Relaxed crystal structures

Pb5V3O12Cl (P63/m), relaxed in r2SCAN+rVV10:
{"group": "P6_3/m", "cell": {"a": 10.305, "c": 7.265}, "sites": [["Pb", "4f", "1/3", "2/3", 0.0079], ["Pb", "6h", 0.2555, 0.0153, 0.25], ["V", "6h", 0.4098, 0.3828, 0.25], ["O", "6h", 0.3337, 0.4979, 0.25], ["O", "6h", 0.6035, 0.4847, 0.25], ["O", "12i", 0.3584, 0.2676, 0.0632], ["Cl", "2b", 0, 0, 0]]}

Pb3V2O8 (C2), relaxed in r2SCAN+rVV10:
{"group": "C2", "cell": {"a": 9.329, "b": 6.18, "c": 7.44, "beta": 116.46}, "sites": [["Pb", "2a", 0, 0.08, 0], ["Pb", "4c", 0.7812, 0.0309, 0.3861], ["V", "4c", 0.408, 0.0765, 0.2052], ["O", "4c", 0.2764, 1.0247, 0.9624], ["O", "4c", 0.2966, 0.1323, 0.3301], ["O", "4c", 0.5422, 0.2843, 0.2371], ["O", "4c", 0.5281, 0.8541, 0.3]]}

Pb5Cr2V2O16 (C2), relaxed in r2SCAN+rVV10:
{"group": "C2", "cell": {"a": 9.352, "b": 6.111, "c": 14.801, "beta": 116.29}, "sites": [["Pb", "2a", 0, 0.08, 0], ["Pb", "4c", 0.7805, 0.026, 0.1945], ["Pb", "4c", 0.7811, 0.0286, 0.6886], ["V", "4c", 0.4067, 0.0731, 0.103], ["Cr", "4c", 0.4131, 0.0785, 0.6051], ["O", "4c", 0.2811, 0.0206, 0.9802], ["O", "4c", 0.29, 0.1276, 0.1623], ["O", "4c", 0.5393, 0.285, 0.1209], ["O", "4c", 0.5269, 0.8491, 0.1524], ["O", "4c", 0.2995, 0.0418, 0.4855], ["O", "4c", 0.3046, 0.132, 0.6656], ["O", "4c", 0.5386, 0.2819, 0.6258], ["O", "4c", 0.5256, 0.8601, 0.653]]}

Pb5Cr2V2O16 (C2), no spin, relaxed in r2SCAN+rVV10:
{"group": "C2", "cell": {"a": 9.353, "b": 6.111, "c": 13.562, "beta": 78.09}, "sites": [["Pb", "2a", 0, 0.08, 0], ["Pb", "4c", 0.5861, 0.026, 0.1945], ["Pb", "4c", -0.0925, 0.0286, 0.3114], ["V", "4c", 0.3038, 0.0731, 0.103], ["Cr", "4c", 0.192, 0.0785, 0.3949], ["O", "4c", 0.3009, 0.0205, 0.9802], ["O", "4c", 0.1277, 0.1276, 0.1623], ["O", "4c", 0.4184, 0.285, 0.1209], ["O", "4c", 0.3745, 0.8491, 0.1524], ["O", "4c", 0.1861, 0.0418, 0.5145], ["O", "4c", 0.361, 0.132, 0.3344], ["O", "4c", 0.0872, 0.2819, 0.3742], ["O", "4c", 0.1274, 0.8601, 0.347]]}

PbVO3Cl (P21/c), relaxed in r2SCAN+rVV10:
{"group": "P2_1/c", "cell": {"a": 12.592, "b": 5.63, "c": 5.246, "beta": 95.6}, "sites": [["Pb", "4e", 0.1935, 1.0013, 0.3103], ["Cl", "4e", 0.0882, 0.5136, 0.2727], ["V", "4e", 0.396, 0.5599, 0.4033], ["O", "4e", 0.3274, 0.6926, 0.1146], ["O", "4e", 0.3148, 0.153, 0.9727], ["O", "4e", 0.5044, 0.4148, 0.2925]]}

PbVO3Cl (Pca21), no spin, relaxed in r2SCAN+rVV10:
{"group": "Pca2_1", "cell": {"a": 5.688, "b": 12.438, "c": 5.12}, "sites": [["Pb", "4a", 1.0001, 0.6997, 0.76], ["Cl", "4a", 0.4781, 0.5912, 0.7492], ["V", "4a", 0.0619, 0.9061, 0.3022], ["O", "4a", 0.8504, 0.8247, 0.3871], ["O", "4a", 0.1936, 0.8314, 0.0315], ["O", "4a", 0.9207, 0.0049, 0.1216]]}

PbVO3Cl (Pca21), relaxed in r2SCAN+rVV10:
{"group": "Pca2_1", "cell": {"a": 5.689, "b": 12.437, "c": 5.12}, "sites": [["Pb", "4a", 0.0001, 0.6997, 0.76], ["Cl", "4a", 0.4779, 0.5911, 0.7492], ["V", "4a", 0.0619, 0.9061, 0.3023], ["O", "4a", 0.8503, 0.8247, 0.387], ["O", "4a", 0.1937, 0.8314, 0.0316], ["O", "4a", 0.9209, 0.0049, 0.1215]]}

Pb3V2O8Cl2 (P2/c), relaxed in r2SCAN+rVV10:
{"group": "P2/c", "cell": {"a": 15.301, "b": 5.604, "c": 5.131, "beta": 96.73}, "sites": [["Pb", "2e", 0, 0.2087, 0.75], ["Pb", "4g", 0.3346, 0.2452, 0.9266], ["Cl", "4g", 0.4236, 0.7407, 0.9711], ["V", "4g", 0.1609, 0.3168, 0.3256], ["O", "4g", 0.0778, 0.1212, 0.43], ["O", "4g", 0.089, 0.4048, 1.0045], ["O", "4g", 0.2295, 0.1134, 0.2394], ["O", "4g", 0.2249, 0.4224, 0.6273]]}

PbVO3Br (Pca21), relaxed in r2SCAN+rVV10:
{"group": "Pca2_1", "cell": {"a": 5.732, "b": 13.394, "c": 5.121}, "sites": [["Pb", "4a", -0.0012, 0.7226, 0.76], ["Br", "4a", 0.4904, 0.6031, 0.7499], ["V", "4a", 0.0623, 0.9128, 0.3022], ["O", "4a", 0.8528, 0.8362, 0.3852], ["O", "4a", 0.1947, 0.8442, 0.0325], ["O", "4a", 0.9225, 0.0043, 0.1209]]}

PbVO3Cl (P21/c), no spin, relaxed in r2SCAN+rVV10:
{"group": "P2_1/c", "cell": {"a": 13.425, "b": 4.844, "c": 5.712, "beta": 94.11}, "sites": [["Pb", "4e", 0.2921, 0.004, 0.2784], ["Cl", "4e", 0.4071, 0.5408, 0.2351], ["V", "4e", 0.088, 0.9939, 0.7997], ["O", "4e", 0.1964, 0.8544, 0.9256], ["O", "4e", 0.1316, 0.1848, 0.5873], ["O", "4e", 0.0315, 0.7971, 0.1556]]}

PbVO3Cl (C2/m), relaxed in r2SCAN+rVV10:
{"group": "C2/m", "cell": {"a": 9.33, "b": 3.72, "c": 11.77, "beta": 108.19}, "sites": [["Pb", "4i", 0.2635, 0, 0.3037], ["Cl", "4i", 0.5976, 0, 0.4001], ["V", "4i", 0.8801, 0, 0.0723], ["O", "4i", 0.0706, 0, 0.11], ["O", "4i", 0.8489, 0, 0.2041], ["O", "4i", 0.3371, 0, 0.0384]]}
